Relaxed surfaces of TaPd6Cd (P4/mmm)

Miller indices refer to the conventional cell with roughly a = 4.0 Å, c = 7.9 Å. A slab's termination, or an adsorbate's site, needn't be the most stable one. Unless it was free, the lattice is the bulk crystal's, which may come from another functional.

A (001) slab (2 Cd, 12 Pd and 2 Ta atoms), relaxed in r2SCAN with the first 8 atoms held:
16
Lattice="3.9622 0 0 0 3.9622 0 0 0 28.6569" pbc="T T F"
Pd 1.981 0 11.213
Pd 0 1.981 11.213
Cd 0 0 13.29
Pd 1.981 1.981 13.29
Pd 1.981 0 15.367
Pd 0 1.981 15.367
Ta 0 0 17.248
Pd 1.981 1.981 17.248
Pd 1.981 0 7.496
Pd 0 1.981 7.496
Ta 0 0 9.338
Pd 1.981 1.981 9.318
Pd 1.981 0 19.129
Pd 0 1.981 19.129
Pd 1.981 1.981 21.083
Cd 0 0 21.295

A (112) slab (5 Cd, 30 Pd and 5 Ta atoms), relaxed in r2SCAN:
40
Lattice="5.6033 0 0 0 9.6994 0 0 0 24.1607" pbc="T T F"
Cd 0 3.219 7.414
Pd 1.432 0.676 7.508
Pd 4.171 0.676 7.508
Pd 1.411 5.743 7.531
Pd 4.192 5.743 7.531
Pd 0 8.036 7.482
Pd 2.802 3.236 7.594
Ta 2.802 8.101 7.737
Ta 0 6.451 9.697
Pd 0 1.634 9.779
Cd 2.802 1.602 9.805
Pd 1.392 4.119 9.847
Pd 4.211 4.119 9.847
Pd 2.802 6.453 9.792
Pd 1.39 8.803 9.77
Pd 4.214 8.803 9.77
Pd 1.398 7.178 12.025
Pd 4.206 7.178 12.025
Pd 1.398 2.509 12.136
Pd 4.206 2.509 12.136
Pd 0 4.844 12.08
Ta 2.802 4.844 12.08
Cd 0 9.693 12.08
Pd 2.802 9.693 12.08
Pd 1.392 5.569 14.314
Pd 4.211 5.569 14.314
Pd 1.39 0.885 14.391
Pd 4.214 0.885 14.391
Pd 2.802 3.235 14.369
Pd 0 8.053 14.381
Cd 2.802 8.085 14.356
Ta 0 3.236 14.464
Ta 2.802 1.586 16.424
Pd 1.411 3.944 16.63
Pd 4.192 3.944 16.63
Pd 2.802 6.452 16.566
Pd 0 1.652 16.679
Cd 0 6.469 16.747
Pd 1.432 9.012 16.652
Pd 4.171 9.012 16.652
